Relaxed structures: Pnna BiNbO4(110) on F-43m BAs(110)

1 cell of BiNbO4(110) on 4 of BAs(110), with [001] along [001]; the film is strained by +4.2% and −4.0% in the plane and +0.4% along its normal. The learned potential PET-MAD placed the film on the substrate, for up to three pairs of terminations. DFT then relaxed up to 6 Å on each side of the interface, with the rest of the substrate held and the rest of the film rigid, and the same atoms of each slab alone.

The interface (56 As, 56 B, 16 Bi, 16 Nb and 64 O atoms), relaxed in r2SCAN+rVV10:
208
Lattice="0 4.7805 0 -13.5212 0 0 0 0 57.6" pbc="T T F"
As -10.144 1.116 6.649
As -6.764 1.116 6.649
As -3.384 1.116 6.649
As -0.004 1.116 6.649
B -11.834 2.119 7.176
B -8.454 2.119 7.176
B -5.073 2.119 7.176
B -1.693 2.119 7.176
As -11.831 3.611 8.491
As -8.451 3.611 8.491
As -5.071 3.611 8.491
As -1.69 3.611 8.491
B -10.142 4.776 8.475
B -6.762 4.776 8.475
B -3.381 4.776 8.475
B -0.001 4.776 8.475
As -13.519 1.188 10.177
As -10.138 1.188 10.177
As -6.758 1.188 10.177
As -3.378 1.188 10.177
B -11.829 2.383 10.193
B -8.448 2.383 10.193
B -5.068 2.383 10.193
B -1.688 2.383 10.193
B -10.141 0 11.869
B -6.761 0 11.869
B -3.38 0 11.869
B 0 0 11.869
As -11.831 3.585 11.869
As -8.451 3.585 11.869
As -5.07 3.585 11.869
As -1.69 3.585 11.869
As -10.141 1.195 13.559
As -6.761 1.195 13.559
As -3.38 1.195 13.559
As 0 1.195 13.559
B -11.831 2.39 13.559
B -8.451 2.39 13.559
B -5.07 2.39 13.559
B -1.69 2.39 13.559
B -10.141 0 15.249
B -6.761 0 15.249
B -3.38 0 15.249
B 0 0 15.249
As -11.831 3.585 15.249
As -8.451 3.585 15.249
As -5.07 3.585 15.249
As -1.69 3.585 15.249
As -10.141 1.195 16.939
As -6.761 1.195 16.939
As -3.38 1.195 16.939
As 0 1.195 16.939
B -11.831 2.39 16.939
B -8.451 2.39 16.939
B -5.07 2.39 16.939
B -1.69 2.39 16.939
B -10.141 0 18.629
B -6.761 0 18.629
B -3.38 0 18.629
B 0 0 18.629
As -11.831 3.585 18.629
As -8.451 3.585 18.629
As -5.07 3.585 18.629
As -1.69 3.585 18.629
As -10.141 1.195 20.32
As -6.761 1.195 20.32
As -3.38 1.195 20.32
As 0 1.195 20.32
B -11.831 2.39 20.32
B -8.451 2.39 20.32
B -5.07 2.39 20.32
B -1.69 2.39 20.32
B -10.141 0 22.01
B -6.761 0 22.01
B -3.38 0 22.01
B 0 0 22.01
As -11.831 3.585 22.01
As -8.451 3.585 22.01
As -5.07 3.585 22.01
As -1.69 3.585 22.01
As -10.141 1.195 23.7
As -6.761 1.195 23.7
As -3.38 1.195 23.7
As 0 1.195 23.7
B -11.831 2.39 23.7
B -8.451 2.39 23.7
B -5.07 2.39 23.7
B -1.69 2.39 23.7
B -0.003 4.746 25.328
B -6.763 0.034 25.444
As -11.815 3.588 25.358
As -8.434 3.591 25.42
As -5.088 3.593 25.424
As -1.703 3.579 25.371
B -10.116 4.777 25.378
B -3.398 4.77 25.376
As -13.509 1.163 26.955
B -11.824 2.338 26.982
B -1.684 2.328 27.01
As -10.127 1.191 27.054
As -3.407 1.22 27.067
As -6.75 1.224 27.198
B -8.447 2.442 27.169
B -5.079 2.433 27.154
B -3.373 4.539 28.433
B -13.51 4.723 28.583
As -11.884 3.462 28.659
As -1.668 3.504 28.717
B -10.336 0.058 28.824
As -8.455 3.734 28.898
As -5.014 3.529 28.994
B -6.588 0.145 29.074
O -13.465 0.757 29.752
O -10.695 0.951 29.853
O -6.477 0.951 30.233
O -3.429 1.055 30.73
Nb -12.207 1.837 30.782
Bi -8.4 1.953 31.017
Bi -1.714 4.735 31.364
Nb -4.795 1.987 31.646
O -0.447 1.752 31.796
O -12.149 3.628 31.759
O -6.661 2.878 32.08
O -11.123 1.334 32.301
O -9.331 3.713 32.419
O -3.76 3.275 32.459
O -5.023 0.813 33.093
Nb -11.009 4.367 33.08
O -2.216 0.641 33.506
Bi -7.363 4.243 33.592
Bi -0.557 2.034 33.936
O -12.731 0.329 34.155
O -9.744 0.667 34.378
Nb -3.705 4.478 34.405
O -11.028 3.165 34.702
O -5.493 3.602 34.848
O -8.066 2.803 35.06
O -2.618 3.171 35.167
Nb -9.823 2 35.62
O -3.771 0.834 35.869
O -0.927 1.218 35.952
Bi -6.123 2.149 36.313
Bi -12.895 4.544 36.304
O -11.382 1.223 36.681
O -8.557 0.825 36.767
Nb -2.424 2.046 37.022
O -9.714 3.149 37.423
O -4.231 2.823 37.494
O -6.78 3.626 37.706
O -1.296 3.303 37.777
Nb -8.588 4.409 38.177
O -2.458 0.844 38.428
O -13.152 0.45 38.516
Bi -11.643 1.908 38.891
Bi -4.894 4.303 38.883
O -10.082 0.46 39.244
O -7.237 0.843 39.325
Nb -1.138 4.422 39.584
O -8.414 3.309 39.988
O -2.931 3.625 40.048
O -5.492 2.827 40.277
O -0.004 3.149 40.337
Nb -7.289 2.031 40.743
O -1.181 0.834 40.995
O -11.859 1.218 41.078
Bi -3.534 2.149 41.439
Bi -10.306 4.544 41.43
O -8.793 1.223 41.807
O -5.968 0.825 41.893
Nb -13.356 2.046 42.148
O -7.124 3.149 42.549
O -1.642 2.823 42.62
O -4.191 3.626 42.832
O -12.228 3.303 42.903
Nb -5.998 4.409 43.303
O -10.563 0.45 43.642
O -13.39 0.844 43.554
Bi -9.054 1.908 44.017
Bi -2.305 4.303 44.008
O -7.493 0.46 44.37
O -4.648 0.843 44.451
Nb -12.07 4.422 44.71
O -5.764 3.302 45.144
O -0.35 3.702 45.191
O -2.876 2.773 45.349
O -11.021 3.021 45.332
Nb -4.675 2.043 45.892
O -11.916 0.641 46.268
O -9.203 1.353 46.265
Bi -1 2.014 46.364
Bi -7.817 4.516 46.643
O -3.176 0.663 46.908
O -6.158 1.163 46.961
Nb -10.819 2.097 47.228
O -12.621 2.678 47.621
O -9.907 3.705 47.727
O -4.396 2.897 47.767
O -1.622 3.173 47.953
Nb -3.31 4.4 48.416
Bi -13.469 4.49 48.684
O -7.881 0.244 48.758
O -10.435 1.467 48.968
Bi -6.277 1.633 49.07
O -4.777 0.258 49.448
O -1.942 0.158 49.6
Nb -10.013 4.42 49.593
O -11.826 4.039 50
O -9.13 3.903 50.977

The strained slab of Pnna BiNbO4(110) alone (16 Bi, 16 Nb and 64 O atoms), relaxed in r2SCAN+rVV10:
96
Lattice="0 4.7805 0 -13.5212 0 0 0 0 34.56" pbc="T T F"
O -0.22 3.562 6.667
O -10.988 2.672 6.763
Nb -12.731 2.506 7.612
O -3.642 1.521 7.887
Bi -9.379 2.046 7.945
O -6.39 0.772 8.01
Bi -2.413 4.681 8.23
O -0.506 1.311 8.448
O -11.07 1.078 8.804
Nb -5.299 1.847 8.888
O -6.825 3.027 9.188
O -12.469 3.454 9.223
O -9.594 3.59 9.334
O -3.998 3.63 9.535
Nb -11.118 4.518 10.143
O -2.243 0.503 10.34
O -5.244 1.026 10.567
Bi -7.307 4.382 10.616
Bi -0.739 1.931 10.728
O -12.675 0.513 11.118
O -9.804 0.822 11.187
Nb -3.769 4.374 11.382
O -10.994 3.31 11.794
O -5.564 3.646 11.888
O -8.094 2.838 12.058
O -2.599 3.127 12.12
Nb -9.793 2.073 12.59
O -3.757 0.828 12.815
O -0.914 1.211 12.897
Bi -12.882 4.538 13.25
Bi -6.11 2.143 13.258
O -11.369 1.217 13.626
O -8.544 0.819 13.712
Nb -2.411 2.04 13.967
O -4.218 2.816 14.439
O -9.7 3.142 14.369
O -1.283 3.296 14.723
O -6.767 3.62 14.651
Nb -8.574 4.402 15.123
O -2.445 0.838 15.374
O -13.139 0.444 15.461
Bi -11.63 1.902 15.836
Bi -4.88 4.296 15.828
O -10.069 0.454 16.19
O -7.224 0.837 16.27
Nb -1.125 4.416 16.529
O -8.401 3.303 16.934
O -2.918 3.619 16.993
O -5.479 2.82 17.223
O -13.512 3.143 17.282
Nb -7.275 2.025 17.688
O -1.168 0.828 17.941
O -11.846 1.211 18.023
Bi -3.52 2.143 18.384
Bi -10.293 4.538 18.376
O -5.954 0.819 18.838
O -8.78 1.217 18.752
Nb -13.343 2.04 19.093
O -7.111 3.142 19.495
O -1.629 2.816 19.565
O -12.215 3.296 19.849
O -4.178 3.62 19.777
Nb -5.985 4.402 20.249
O -13.377 0.838 20.5
O -10.55 0.444 20.587
Bi -9.041 1.902 20.962
Bi -2.291 4.296 20.954
O -7.48 0.454 21.316
O -4.635 0.837 21.396
Nb -12.056 4.416 21.655
O -5.751 3.296 22.089
O -0.337 3.696 22.137
O -2.862 2.767 22.294
O -11.008 3.014 22.278
Nb -4.662 2.037 22.837
O -11.903 0.635 23.213
O -9.19 1.347 23.21
Bi -0.987 2.008 23.31
Bi -7.804 4.51 23.588
O -3.163 0.657 23.854
O -6.145 1.157 23.906
Nb -10.806 2.091 24.173
O -12.608 2.671 24.566
O -4.382 2.89 24.712
O -9.894 3.699 24.672
O -1.608 3.167 24.899
Nb -3.297 4.394 25.362
Bi -13.455 4.484 25.63
O -7.868 0.238 25.703
O -10.422 1.461 25.913
Bi -6.263 1.627 26.015
O -4.764 0.252 26.393
O -1.929 0.152 26.546
Nb -10 4.414 26.539
O -11.813 4.033 26.945
O -9.116 3.896 27.922

The interface (56 As, 56 B, 16 Bi, 16 Nb and 64 O atoms), relaxed in r2SCAN+rVV10:
208
Lattice="0 4.7805 0 -13.5212 0 0 0 0 60.48" pbc="T T F"
As -10.144 1.116 7.701
As -6.764 1.116 7.701
As -3.384 1.116 7.701
As -0.004 1.116 7.701
B -11.834 2.119 8.228
B -8.454 2.119 8.228
B -5.073 2.119 8.228
B -1.693 2.119 8.228
As -11.831 3.611 9.543
As -8.451 3.611 9.543
As -5.071 3.611 9.543
As -1.69 3.611 9.543
B -10.142 4.776 9.527
B -6.762 4.776 9.527
B -3.381 4.776 9.527
B -0.001 4.776 9.527
As -13.519 1.188 11.229
As -10.138 1.188 11.229
As -6.758 1.188 11.229
As -3.378 1.188 11.229
B -11.829 2.383 11.245
B -8.448 2.383 11.245
B -5.068 2.383 11.245
B -1.688 2.383 11.245
B -10.141 0 12.921
B -6.761 0 12.921
B -3.38 0 12.921
B 0 0 12.921
As -11.831 3.585 12.921
As -8.451 3.585 12.921
As -5.07 3.585 12.921
As -1.69 3.585 12.921
As -10.141 1.195 14.611
As -6.761 1.195 14.611
As -3.38 1.195 14.611
As 0 1.195 14.611
B -11.831 2.39 14.611
B -8.451 2.39 14.611
B -5.07 2.39 14.611
B -1.69 2.39 14.611
B -10.141 0 16.301
B -6.761 0 16.301
B -3.38 0 16.301
B 0 0 16.301
As -11.831 3.585 16.301
As -8.451 3.585 16.301
As -5.07 3.585 16.301
As -1.69 3.585 16.301
As -10.141 1.195 17.991
As -6.761 1.195 17.991
As -3.38 1.195 17.991
As 0 1.195 17.991
B -11.831 2.39 17.991
B -8.451 2.39 17.991
B -5.07 2.39 17.991
B -1.69 2.39 17.991
B -10.141 0 19.681
B -6.761 0 19.681
B -3.38 0 19.681
B 0 0 19.681
As -11.831 3.585 19.681
As -8.451 3.585 19.681
As -5.07 3.585 19.681
As -1.69 3.585 19.681
As -10.141 1.195 21.371
As -6.761 1.195 21.371
As -3.38 1.195 21.371
As 0 1.195 21.371
B -11.831 2.39 21.371
B -8.451 2.39 21.371
B -5.07 2.39 21.371
B -1.69 2.39 21.371
B -10.141 0 23.062
B -6.761 0 23.062
B -3.38 0 23.062
B 0 0 23.062
As -11.831 3.585 23.062
As -8.451 3.585 23.062
As -5.07 3.585 23.062
As -1.69 3.585 23.062
As -10.141 1.195 24.752
As -6.761 1.195 24.752
As -3.38 1.195 24.752
As 0 1.195 24.752
B -11.831 2.39 24.752
B -8.451 2.39 24.752
B -5.07 2.39 24.752
B -1.69 2.39 24.752
B -3.377 0.007 26.423
As -8.441 3.579 26.443
As -5.068 3.596 26.417
As -1.689 3.596 26.44
B -6.745 4.779 26.434
B -0.004 4.778 26.441
As -11.842 3.572 26.46
B -10.151 4.765 26.451
As -10.15 1.175 28.14
As -6.707 1.17 28.131
As -3.392 1.237 28.075
B -8.432 2.298 28.089
B -5.057 2.433 28.098
B -1.714 2.423 28.137
As -0.029 1.2 28.181
B -11.832 2.369 28.155
As -8.445 3.586 29.628
B -0.006 4.476 29.572
B -3.42 0.141 29.781
As -5.008 3.574 29.833
B -10.088 0.016 29.879
As -11.807 3.518 29.926
As -1.822 3.601 29.921
B -6.777 4.747 29.902
O -9.82 0.618 31.105
O -6.971 0.666 31.078
O -8.498 2.962 31.279
Bi -3.571 1.845 31.529
Nb -8.354 1.326 32.268
O -13.37 2.003 32.785
Bi -11.593 3.236 32.925
O -9.933 1.882 33.362
O -7.01 2.341 33.388
O -8.126 0.038 33.785
O -2.317 0.415 33.8
O -5.228 4.474 34.137
Nb -0.677 1.149 34.247
O -12.803 4.633 34.355
Nb -6.876 3.673 34.649
O -11.657 2.546 35.134
Bi -3.508 3.843 35.183
O -0.996 2.591 35.334
Bi -9.875 1.32 35.515
O -8.413 2.902 35.821
O -5.534 2.551 35.939
Nb -12.88 3.688 36.218
O -0.946 0.108 36.353
O -6.717 0.076 36.484
O -3.77 0.478 36.761
O -11.655 0.091 36.958
Nb -5.574 1.28 37.301
O -12.971 2.469 37.575
O -10.128 2.085 37.658
Bi -1.802 1.154 38.019
Bi -8.575 3.539 38.01
O -7.062 2.08 38.387
O -4.236 2.478 38.473
Nb -11.625 1.257 38.728
O -5.393 0.154 39.129
O -13.432 0.48 39.2
O -2.46 4.458 39.412
O -10.497 0 39.483
Nb -4.267 3.675 39.883
O -11.659 2.459 40.134
O -8.832 2.853 40.222
Bi -7.323 1.395 40.597
Bi -0.573 3.781 40.589
O -2.917 2.46 41.031
O -5.762 2.843 40.95
Nb -10.338 3.661 41.29
O -4.094 4.774 41.694
O -12.132 4.458 41.754
O -9.205 0.154 42.043
O -1.171 0.476 41.983
Nb -2.968 1.272 42.449
O -10.382 2.469 42.701
O -7.538 2.085 42.784
Bi -12.734 1.154 43.145
Bi -5.986 3.539 43.136
O -4.473 2.08 43.513
O -1.647 2.478 43.599
Nb -9.036 1.257 43.854
O -2.804 0.154 44.255
O -10.843 0.48 44.326
O -13.392 4.458 44.538
O -7.908 0 44.609
Nb -1.678 3.675 45.009
O -9.07 2.459 45.26
O -6.243 2.853 45.347
Bi -4.733 1.395 45.723
Bi -11.505 3.781 45.714
O -3.173 2.843 46.076
O -0.328 2.46 46.157
Nb -7.749 3.661 46.416
O -1.48 0.016 46.816
O -9.553 4.431 46.918
O -6.669 0.204 47.157
O -12.143 0.313 47.283
Nb -0.361 1.293 47.579
O -4.998 2.199 47.796
O -7.8 2.477 47.836
Bi -3.378 3.601 48.263
Bi -10.041 1.082 48.405
O -12.409 2.459 48.558
O -1.715 2.238 48.683
Nb -6.342 1.31 48.918
O -5.25 0.011 49.516
O -0.477 0.249 49.554
O -8.1 0.443 49.566
Nb -12.553 3.812 49.839
O -10.801 4.569 49.913
O -3.763 2.56 50.162
O -6.446 2.564 50.381
Bi -1.937 1.672 50.922
Bi -8.028 3.784 51.121
O -12.93 2.974 51.331
O -3.146 0.053 51.438
Nb -4.715 3.744 51.516
O -6.412 4.605 52.051
O -4.322 2.672 52.811

The strained slab of Pnna BiNbO4(110) alone (16 Bi, 16 Nb and 64 O atoms), relaxed in r2SCAN+rVV10:
96
Lattice="0 4.7805 0 -13.5212 0 0 0 0 35.84" pbc="T T F"
O -9.019 2.293 7.003
O -6.912 0.356 7.737
Nb -8.605 1.226 8.296
O -10.188 0.155 8.426
O -0.327 1.951 8.483
Bi -5.29 1.161 8.672
Bi -11.356 3.261 8.863
O -6.852 2.395 9.405
O -9.515 2.422 9.656
O -2.504 0.376 9.851
Nb -0.743 1.113 9.963
O -5.2 4.494 10.22
O -12.828 4.662 10.243
O -8.042 0.164 10.285
Nb -6.969 3.636 10.888
O -11.617 2.646 11.089
O -0.917 2.471 11.237
Bi -3.262 3.853 11.364
Bi -9.936 1.323 11.521
O -5.489 2.442 11.932
O -8.305 2.731 11.997
Nb -12.943 3.628 12.198
O -1.147 4.631 12.486
O -6.612 4.714 12.634
O -3.742 0.493 12.866
O -11.805 0.111 12.965
Nb -5.542 1.282 13.373
O -12.971 2.456 13.623
O -10.127 2.073 13.706
Bi -1.802 1.141 14.067
Bi -8.575 3.527 14.058
O -7.062 2.068 14.435
O -4.236 2.465 14.521
Nb -11.625 1.244 14.775
O -5.393 0.142 15.177
O -13.431 0.468 15.247
O -2.459 4.445 15.46
O -10.497 4.768 15.531
Nb -4.267 3.662 15.931
O -11.659 2.446 16.182
O -8.832 2.84 16.269
Bi -7.322 1.383 16.645
Bi -0.573 3.768 16.636
O -5.762 2.831 16.998
O -2.917 2.448 17.079
Nb -10.338 3.649 17.338
O -4.093 4.762 17.742
O -12.132 4.446 17.802
O -1.171 0.464 18.031
O -9.205 0.142 18.091
Nb -2.968 1.26 18.497
O -10.382 2.456 18.749
O -7.538 2.073 18.832
Bi -12.734 1.141 19.193
Bi -5.985 3.527 19.184
O -4.472 2.068 19.561
O -1.647 2.465 19.647
Nb -9.035 1.244 19.901
O -2.804 0.142 20.303
O -10.842 0.468 20.373
O -13.391 4.445 20.586
O -7.908 4.768 20.657
Nb -1.678 3.662 21.057
O -9.069 2.446 21.308
O -6.242 2.84 21.395
Bi -4.733 1.383 21.771
Bi -11.505 3.768 21.762
O -3.172 2.831 22.124
O -0.328 2.448 22.205
Nb -7.749 3.649 22.463
O -1.48 0.004 22.864
O -9.553 4.418 22.966
O -6.668 0.192 23.205
O -12.143 0.3 23.331
Nb -0.361 1.28 23.626
O -4.997 2.186 23.844
O -7.8 2.464 23.884
Bi -3.378 3.588 24.311
Bi -10.04 1.07 24.453
O -12.409 2.446 24.606
O -1.715 2.225 24.731
Nb -6.341 1.298 24.966
O -0.477 0.236 25.602
O -8.1 0.43 25.613
O -5.25 4.779 25.564
Nb -12.552 3.8 25.887
O -10.8 4.556 25.961
O -3.763 2.548 26.21
O -6.446 2.551 26.429
Bi -1.937 1.659 26.97
Bi -8.028 3.771 27.169
O -12.93 2.962 27.378
O -3.146 0.04 27.486
Nb -4.714 3.731 27.564
O -6.412 4.592 28.098
O -4.321 2.659 28.858
